Relaxed crystal structures

In2Se2S (Cm), relaxed in r2SCAN+rVV10:
{"group": "Cm", "cell": {"a": 6.926, "b": 3.896, "c": 9.756, "beta": 106.19}, "sites": [["In", "2a", 0, 0, 0], ["In", "2a", 0.1982, 0, 0.6098], ["Se", "2a", 0.3786, 0, 0.143], ["Se", "2a", 0.817, 0, 0.4702], ["S", "2a", 0.5177, 0, 0.8121]]}

Ge2SeS (P21/m), relaxed in r2SCAN:
{"group": "P2_1/m", "cell": {"a": 8.458, "b": 3.742, "c": 5.811, "beta": 88.21}, "sites": [["Ge", "2e", 0.1401, 0.25, 0.9581], ["Ge", "2e", 0.3702, 0.75, 0.4712], ["Se", "2e", 0.1744, 0.25, 0.3882], ["S", "2e", 0.3214, 0.75, 0.8784]]}

Bi2SeS2 (P-3m1), relaxed in r2SCAN:
{"group": "P-3m1", "cell": {"a": 4.086, "c": 9.877}, "sites": [["Bi", "2d", "1/3", "2/3", 0.2006], ["S", "2d", "1/3", "2/3", 0.6586], ["Se", "1a", 0, 0, 0]]}

Ge2SeS (P63mc), relaxed in r2SCAN+rVV10:
{"group": "P6_3mc", "cell": {"a": 3.681, "c": 15.289}, "sites": [["Ge", "2a", 0, 0, 0.1856], ["Ge", "2b", "1/3", "2/3", 0.8146], ["Se", "2b", "1/3", "2/3", 0.404], ["S", "2b", "1/3", "2/3", 0.1073]]}
